Relaxed structures: amorphous Sn34Al32In20Ga14 oxide

A learned potential made each cell by melting and quenching, and DFT then relaxed it at 0 K.

A cell of the glass, with its volume free (Al12Ga5In7O62Sn13), relaxed in r2SCAN+rVV10:
99
Lattice="10.5618 0 0 0 10.5618 0 0 0 10.5618" pbc="T T T"
O 9.792 4.583 0.41
O 3.305 10.297 0.389
O 9.242 7.18 0.525
In 0.091 2.037 0.562
Sn 0.503 6.301 0.568
Sn 7.926 0.165 0.659
O 6.916 8.875 0.703
Sn 4.932 9.232 0.722
O 5.3 4.541 0.841
O 5.944 0.752 0.869
In 3.266 3.791 0.887
O 4.856 7.16 0.943
Ga 1.614 9.765 0.901
O 8.729 1.954 1.312
Sn 8.081 4.128 1.368
O 1.37 3.143 1.676
O 7.234 5.983 1.756
Ga 8.034 7.766 1.886
O 8.94 9.545 2.048
O 0.761 0.508 2.177
O 3.735 2.102 2.159
O 3.415 5.222 2.423
Sn 5.292 5.939 2.532
O 0.728 6.109 2.548
O 1.719 8.726 2.501
In 5.594 1.725 2.796
O 6.892 3.367 2.811
O 4.603 9.458 2.784
Sn 2.026 1.914 3.113
O 9.152 4.555 3.29
Sn 10.479 9.291 3.348
O 9.239 7.513 3.496
O 6.447 7.681 3.486
O 6.873 0.326 3.587
Ga 2.21 5.636 3.68
Al 10.089 5.922 3.95
Al 5.984 9.411 4.032
Sn 3.022 9.123 4.108
Al 8.029 3.57 4.162
O 2.154 3.547 4.29
O 3.46 7.131 4.278
O 5.29 5.307 4.388
O 2.366 0.515 4.485
O 9.778 10.467 4.759
Al 8.081 0.376 4.936
O 5.074 2.315 4.885
O 8.463 2.131 5.002
O 0.965 5.77 5.055
Sn 7.679 7.283 5.122
O 1.219 8.787 5.069
O 7.425 9.208 5.229
O 4.719 9.877 5.279
Al 5.407 3.942 5.629
O 7.172 4.154 5.561
O 9.169 6.152 5.617
Al 4.419 6.421 5.623
In 0.903 0.057 6.096
Sn 2.287 3.375 6.246
O 3.907 4.762 6.296
O 6.154 6.7 6.302
O 0.654 2.157 6.354
Sn 5.003 1.015 6.475
Al 7.556 2.688 6.544
O 7.245 0.789 6.591
O 3.988 7.747 6.827
O 3.146 1.725 6.991
In 0.273 6.383 7.014
O 5.875 2.883 7.261
O 8.782 3.19 7.639
O 1.515 4.507 7.641
O 9.92 0.355 7.72
Al 10.176 2.136 7.747
O 10.104 8.251 7.895
O 1.91 9.799 7.94
Sn 5.647 7.589 8.046
O 7.348 8.701 7.963
Al 2.932 8.363 8.122
Ga 8.063 10.428 8.099
O 1.907 6.986 8.19
O 4.999 0.462 8.397
O 9.506 5.778 8.611
Ga 2.756 5.424 8.685
O 4.558 5.787 8.867
Al 0.241 9.577 8.988
In 3.021 0.884 9.099
Al 9.151 4.122 9.211
Sn 8.665 7.582 9.191
O 10.528 2.876 9.268
O 4.346 8.563 9.265
O 7.601 1.082 9.393
In 5.902 2.337 9.438
O 6.848 6.663 9.417
O 3.815 2.74 9.711
O 9.084 9.614 9.771
O 0.985 0.412 10.019
O 7.495 3.833 9.993
Al 5.539 5.903 10.336
O 2.077 5.309 10.422
O 0.993 8.34 10.379

A cell of the glass, with its volume free (Al12Ga6In8O63Sn12), relaxed in r2SCAN+rVV10:
101
Lattice="10.7316 0 0 0 10.7316 0 0 0 10.7316" pbc="T T T"
Ga 5.396 6.734 0.043
O 3.173 10.119 0.246
Ga 1.666 9.05 0.508
O 6.882 9.257 0.493
O 4.254 5.353 0.552
O 1.628 5.641 0.56
In 8.987 9.231 0.697
O 1.459 1.614 0.755
O 8.762 0.657 0.912
Al 10.531 1.056 1.061
O 6.295 3.633 1.102
O 0.222 10.022 1.078
O 5.332 0.744 1.154
Sn 3.331 1.224 1.324
O 6.778 6.593 1.381
Sn 7.156 1.806 1.461
O 4.789 8.204 1.513
Sn 8.256 5.187 1.711
O 10.109 6.163 1.673
O 8.713 3.179 2.038
O 2.093 8.012 2.02
Ga 6.603 8.348 2.178
O 3.162 2.875 2.369
In 4.643 4.357 2.377
Sn 1.239 6.222 2.526
O 8.364 8.703 2.634
O 10.712 1.271 2.882
O 2.803 10.601 2.918
Sn 3.781 8.828 3.087
O 2.794 5.305 3.322
O 7.554 1.201 3.357
O 7.944 5.465 3.63
O 5.81 9.454 3.606
Ga 1.059 10.719 3.645
O 0.028 4.004 3.733
Sn 9.334 2.467 3.809
O 0.071 9.193 3.892
O 5.446 3.08 3.987
O 5.129 5.789 3.978
In 1.987 3.444 4.239
Al 9.115 8.918 4.181
O 0.592 6.659 4.357
Al 6.857 0.003 4.488
O 3.122 7.831 4.637
Sn 6.516 4.629 4.876
In 9.641 5.623 4.871
Al 3.609 6.063 4.971
O 3.019 1.847 5.095
O 8.507 10.296 5.141
O 8.135 3.419 5.178
O 8.692 7.565 5.181
O 10.288 1.938 5.534
In 1.157 8.329 5.541
O 1.391 10.583 5.507
Al 4.736 2.283 5.555
O 5.776 0.737 5.689
O 2.604 4.765 5.811
O 5.407 3.758 6.366
O 6.975 5.901 6.453
O 4.479 6.56 6.502
Al 7.469 7.636 6.471
Sn 10.19 0.273 6.576
Al 2.65 0.72 6.552
O 10.311 4.731 6.584
O 6.349 8.937 6.711
In 9.07 3.161 7.014
O 3.621 9.888 6.99
O 10.547 9.171 7.081
Al 5.371 10.321 7.055
O 1.692 7.287 7.202
O 4.015 1.723 7.257
In 1.403 5.241 7.501
O 1.281 1.077 7.74
O 8.892 1.25 7.778
Sn 5.276 5.176 7.761
O 8.595 7.502 7.831
In 3.56 7.89 7.823
O 7.783 4.085 8.291
O 3.497 5.818 8.746
Ga 9.969 8.515 8.73
O 5.507 0.226 8.797
Al 4.736 1.89 8.821
Sn 8.483 5.882 8.939
O 10.508 5.591 8.983
O 5.34 3.52 9.071
O 1.943 3.897 9.166
O 6.375 5.956 9.318
O 9.171 10.012 9.444
Sn 1.481 2.02 9.498
Al 8.784 1 9.584
O 4.717 8.128 9.588
O 0.915 8.094 9.845
Al 6.913 3.696 9.934
O 3.479 1.817 10.033
O 10.284 1.847 10.066
O 7.338 1.96 10.079
Al 2.896 5.035 10.211
O 9.182 7.427 10.289
Sn 5.16 9.856 10.501
O 8.343 4.674 10.571
Ga 0.105 6.456 10.565

A cell of the glass, with its volume free (Al12Ga5In7O62Sn13), relaxed in r2SCAN+rVV10:
99
Lattice="10.6128 0 0 0 10.6128 0 0 0 10.6128" pbc="T T T"
Al 5.666 0.781 0.036
O 3.925 1.627 0.004
O 6.412 2.519 0.023
In 9.134 0.109 0.104
O 10.407 1.664 0.099
O 4.525 4.739 0.067
O 7.881 7.853 0.35
Al 10.586 3.341 0.571
Al 5.095 6.502 0.596
Ga 0.745 6.992 0.681
Sn 7.154 4.014 1.053
O 5.491 8.221 1.146
O 9.036 3.66 1.473
Sn 2.783 4.637 1.454
O 5.125 0.155 1.621
O 9.738 9.436 1.635
O 6.412 5.759 1.679
O 3.648 6.462 1.661
O 9.876 6.558 1.737
Al 8.786 7.943 1.796
O 0.88 4.047 1.981
O 1.523 8.085 2.014
In 3.423 1.239 2.178
Al 0.793 9.687 2.225
O 1.316 0.809 2.403
O 3.799 3.296 2.475
Al 5.161 9.233 2.527
O 6.568 2.966 2.697
In 9.955 4.871 3.063
O 7.75 8.034 3.225
O 3.458 9.487 3.291
Sn 2.931 7.432 3.381
O 8.65 0.64 3.622
O 2.262 5.586 3.576
Sn 6.386 6.319 3.649
O 4.941 7.641 3.737
Al 5.071 3.063 3.827
Ga 7.871 2.389 3.874
O 8.102 5.331 3.943
O 0.376 9.713 4.039
O 5.989 9.943 4.036
O 4.269 1.461 4.061
O 9.617 2.93 4.123
Sn 0.133 1.228 4.171
O 5.176 4.831 4.266
Sn 7.869 9.64 4.495
O 10.473 5.638 4.986
O 1.437 2.486 5.097
Sn 4.283 10.318 5.093
O 6.558 2.707 5.155
In 1.668 4.549 5.229
O 2.128 7.891 5.382
O 2.365 0.069 5.671
Sn 8.708 6.162 5.735
O 8.85 8.234 5.67
Al 1.109 9.427 5.661
O 3.592 3.672 5.766
O 6.679 6.315 5.843
O 10.308 0.483 6.069
Sn 5.18 4.906 6.303
O 7.614 10.559 6.337
O 4.635 1.135 6.566
Sn 2.717 1.97 6.674
O 4.677 9.254 6.844
Al 2.439 7.004 6.906
In 6.695 1.838 7.013
O 4.137 6.453 6.982
O 1.522 5.518 7.201
O 0.389 8.851 7.249
Sn 8.972 9.419 7.35
Ga 10.092 1.591 7.545
O 8.926 5.581 7.615
O 8.582 2.641 7.717
O 0.997 2.567 7.826
O 5.99 3.833 7.783
Al 4.494 0.01 8.069
O 2.773 0.546 8.236
Ga 4.615 7.906 8.246
O 3.279 3.474 8.287
O 2.667 7.938 8.386
O 7.71 8.412 8.452
Al 8.716 4.13 8.625
O 9.641 0.143 8.666
O 5.622 1.259 8.776
Sn 1.554 4.402 8.89
Ga 1.176 8.838 9.004
In 8.578 6.767 9.399
O 4.991 9.514 9.378
Sn 4.862 3.194 9.45
O 10.236 4.239 9.574
O 5.636 7.051 9.55
O 10.543 7.617 9.739
O 7.686 4.855 9.862
In 1.868 1.2 9.991
Al 6.436 8.697 10.232
O 1.846 5.752 10.479
O 1.312 9.889 10.514
O 1.817 3.222 10.556
O 7.145 10.373 10.588

A cell of the glass, with its volume free (Al12Ga5In7O62Sn13), relaxed in r2SCAN+rVV10:
99
Lattice="10.5866 0 0 0 10.5866 0 0 0 10.5866" pbc="T T T"
O 2.594 5.833 0.009
O 9.173 1.044 0.107
Al 8.911 5.151 0.107
O 0.463 8.543 0.219
O 0.054 5.993 0.374
Al 6.984 7.628 0.539
O 4.098 7.755 0.485
Sn 5.849 3.128 0.688
O 3.749 2.335 0.88
Al 4.383 6.078 0.959
O 6.695 1.327 1.075
O 8.427 8.368 1.368
Al 1.813 5.188 1.491
O 6.082 6.427 1.488
O 6.154 9.205 1.576
In 4.081 9.461 1.588
Sn 1.815 1.814 1.68
Sn 10.168 7.479 1.755
Al 8.936 1.298 1.883
O 1.105 3.646 1.879
O 8.883 5.62 1.948
O 3.486 5.348 2.314
O 0.114 1.006 2.438
O 8.595 2.881 2.39
O 2.86 0.298 2.474
O 1.07 6.347 2.59
O 5.851 3.702 2.662
Al 7.517 9.167 2.684
O 8.394 0.032 3.03
Ga 9.574 4.206 3.061
In 6.902 5.746 3.222
O 0.16 8.562 3.389
O 3.099 8.562 3.666
O 7.523 7.853 3.853
Ga 3.872 4.786 4.033
In 5.756 2.137 4.099
Al 2.996 10.286 4.107
In 10.232 10.428 4.197
Sn 1.643 7.295 4.262
O 4.711 0.131 4.363
O 8.313 5.003 4.43
O 3.821 2.994 4.479
O 10.467 3.636 4.567
O 5.41 5.557 4.794
O 2.411 5.481 4.965
O 1.689 0.309 5.119
O 0.059 6.287 5.256
Al 7.566 8.39 5.529
O 7.222 10.2 5.512
O 7.277 2.453 5.552
Al 0.868 4.685 5.663
O 9.296 9.002 5.849
O 9.752 1.126 5.915
Sn 8.726 3.761 5.883
O 5.749 8.135 5.877
O 1.506 8.194 6.072
Sn 5.337 10.162 6.239
O 5.101 1.653 6.34
Ga 3.492 2.696 6.328
O 1.699 3.217 6.43
Ga 10.317 7.591 6.484
Sn 5.926 6.225 6.643
Sn 0.988 1.294 6.842
O 10.183 4.378 7.045
O 7.725 7.293 7.041
Sn 8.371 0.204 7.096
O 7.111 4.605 7.147
O 4.449 4.011 7.303
O 3.862 9.432 7.28
Al 2.169 9.094 7.374
Sn 6.217 2.82 7.546
O 2.917 1.299 7.6
O 0.835 10.119 7.826
O 6.457 0.026 7.927
O 8.061 2.088 8.039
O 1.604 5.448 8.18
O 4.657 6.492 8.166
O 10.057 7.358 8.283
O 0.08 2.038 8.466
Al 0.673 3.799 8.471
Al 8.295 7.818 8.693
O 8.802 9.649 8.728
O 2.38 8.147 8.813
Sn 3.499 4.917 8.897
In 4.461 8.406 9.097
O 5.377 2.249 9.316
O 2.338 3.314 9.265
Sn 1.033 6.941 9.524
Sn 3.371 1.544 9.585
Ga 8.957 2.57 9.626
O 6.593 8.477 9.58
O 9.999 4.078 9.732
In 0.032 10.344 9.792
O 8.107 6.616 10.03
In 6.526 0.046 10.064
O 4.348 10.349 10.127
O 7.641 3.787 10.45
O 4.898 4.767 10.406
O 1.693 0.828 10.515

A cell of the glass, with its volume free (Al11Ga5In8O60Sn12), relaxed in r2SCAN+rVV10:
96
Lattice="10.4345 0 0 0 10.4345 0 0 0 10.4345" pbc="T T T"
In 5.569 5.535 0.027
O 7.68 6.362 0.012
O 1.922 7.542 0.103
O 0.568 4.888 0.229
O 5.187 7.563 0.223
Ga 3.371 3.162 0.331
O 8.205 3.683 0.322
O 0.344 0.274 0.52
Ga 8.199 8.041 0.792
O 4.655 1.967 0.876
O 5.42 10.052 1.13
Sn 9.224 5.151 1.15
Sn 2.351 5.815 1.161
O 9.603 7.101 1.498
In 6.779 2.558 1.583
O 8.518 1.345 1.8
O 5.81 4.382 1.816
O 2.455 10.399 1.82
O 2.741 3.951 1.907
Al 0.798 0.698 2.172
In 5.443 8.137 2.213
Ga 4.3 0.479 2.394
O 3.863 6.693 2.354
O 7.538 8.798 2.381
O 1.321 6.248 2.819
O 0.932 2.257 2.852
In 0.237 8.084 2.94
O 9.323 4.412 2.96
O 10.14 10.071 3.068
Sn 8.075 0.112 3.309
O 6.285 1.193 3.277
Al 2.613 3.141 3.432
O 6.476 6.481 3.443
O 3.823 1.856 3.607
Ga 5.485 4.873 3.576
O 4.474 9.398 3.558
Al 10.34 3.327 3.866
Sn 2.903 6.651 4.136
O 3.711 4.718 4.258
O 1.834 8.408 4.283
O 6.235 3.478 4.585
O 9.439 7.733 4.55
Al 5.275 1.928 4.747
O 1.473 3.567 4.717
Sn 7.595 7.041 5.021
O 9.345 2.832 5.23
O 8.404 0.243 5.273
Al 4.738 9.185 5.282
O 6.484 8.657 5.408
O 4.301 7.308 5.454
O 1.622 5.977 5.577
Al 0.005 6.723 5.676
O 5.515 0.45 5.804
O 9.039 5.7 5.833
Al 1.686 9.191 5.842
In 7.773 3.989 5.997
O 1.158 0.39 6.054
O 4.02 2.6 6.074
O 6.504 5.803 6.219
Sn 2.446 4.228 6.326
O 3.341 9.561 6.347
In 9.948 1.441 6.607
O 0.65 8.013 6.726
Sn 7.171 10.035 6.778
Al 4.854 6.411 6.945
In 2.978 1.052 7.079
O 4.14 4.819 7.222
O 8.242 8.143 7.221
O 6.939 2.552 7.315
O 1.461 2.694 7.332
Ga 5.154 3.227 7.644
O 8.935 0.059 7.828
O 1.404 5.156 8.018
O 8.454 4.594 8.124
O 3.513 7.335 8.1
Sn 7.926 6.455 8.304
O 5.911 6.933 8.329
Al 9.596 8.826 8.348
O 5.935 9.647 8.423
Sn 1.516 7.139 8.496
O 4.26 1.838 8.569
O 9.514 2.406 8.792
O 9.879 7.067 8.829
O 0.939 9.238 8.758
Al 7.656 3.222 9.012
Al 4.797 8.245 9.044
Sn 0.726 3.553 9.088
O 6.006 4.015 9.164
O 3.675 9.72 9.466
Sn 5.27 0.611 9.815
O 7.038 1.617 9.887
O 8.597 9.165 9.894
O 1.929 2.322 10.043
In 8.949 0.782 10.159
O 3.514 4.968 10.159
Sn 1.955 9.645 10.419

A cell of the glass, with its volume free (Al12Ga5In7O62Sn13), relaxed in r2SCAN+rVV10:
99
Lattice="10.6572 0 0 0 10.6572 0 0 0 10.6572" pbc="T T T"
In 1.436 8.417 0.006
Sn 6.445 10.405 0.306
Sn 6.533 4.747 0.622
Ga 4.6 7.462 0.7
Al 1.328 1.022 0.766
Ga 4.143 2.798 0.831
O 5.062 1.027 1.103
O 10.616 2.105 1.191
O 2.85 7.219 1.159
O 7.633 9.062 1.15
Al 9.447 8.568 1.345
Al 9.004 1.226 1.425
O 4.998 9.162 1.382
In 0.766 3.995 1.616
O 9.895 10.352 1.628
O 8.253 4.471 1.65
O 5.89 6.542 1.696
O 5.47 3.639 1.937
O 2.693 3.301 2.002
O 2.011 0.17 2.159
O 8.77 7.096 2.15
O 0.638 8.37 2.192
O 7.669 1.338 2.609
Sn 4.045 10.586 2.583
Sn 6.941 8.012 2.734
In 2.39 7.516 3.165
O 10.444 4.576 3.267
Sn 8.635 5.452 3.388
Sn 0.321 10.084 3.381
In 6.25 2.708 3.541
O 4.234 1.595 3.644
Al 3.13 2.998 3.722
O 8.91 9.236 3.686
O 6.013 9.541 3.816
O 3.327 9.262 3.903
O 9.977 1.074 4.132
O 2.004 5.757 4.06
O 7.436 7.015 4.406
In 7.928 0.293 4.493
O 7.49 4.171 4.487
O 1.577 3.117 4.561
O 4.228 4.039 4.57
O 4.403 7.048 4.587
O 1.626 0.33 4.904
Al 0.657 4.795 4.874
O 9.831 6.241 4.998
Al 0.596 1.783 5.132
O 0.373 8.72 5.066
O 6.743 1.762 5.341
Sn 9.015 8.105 5.374
Sn 4.803 8.859 5.378
Sn 3.463 5.563 5.516
O 10.083 3.94 5.909
Al 7.151 3.847 6.232
O 7.824 9.532 6.169
Sn 1.459 9.711 6.438
O 1.597 5.312 6.492
O 5.225 10.477 6.521
O 3.016 8.462 6.58
Ga 9.308 5.539 6.719
O 0.208 1.632 6.806
O 5.581 3.365 6.813
Al 5.776 1.532 6.9
O 7.464 5.504 6.906
O 5.589 8.131 7.249
O 9.458 7.325 7.335
O 8.166 2.981 7.392
Al 9.894 2.964 7.408
O 4.125 5.778 7.414
Al 6.637 9.778 7.684
O 2.184 0.344 7.802
O 10.542 9.67 7.803
O 7.09 0.851 7.992
O 4.559 1.741 8.274
In 4.252 3.805 8.321
O 9.979 4.687 8.314
Sn 3.758 7.612 8.289
In 6.872 6.843 8.404
Ga 0.412 0.686 8.555
Sn 1.259 5.199 8.592
Al 9.464 8.535 8.657
O 7.733 8.795 8.776
O 2.278 3.615 8.874
Al 8.032 1.981 9.011
O 9.864 2.021 9.004
O 1.869 7.023 8.956
Sn 3.621 0.319 9.202
O 5.48 10.017 9.29
O 3.182 9.054 9.642
O 5.066 6.941 9.662
O 7.724 3.455 10.013
O 7.723 6.014 10.093
Ga 9.103 4.734 10.171
O 0.951 10.54 10.175
O 4.849 4.085 10.272
O 10.028 8.191 10.309
O 8.015 0.924 10.575
O 2.858 1.594 10.613
O 0.237 5.065 10.607
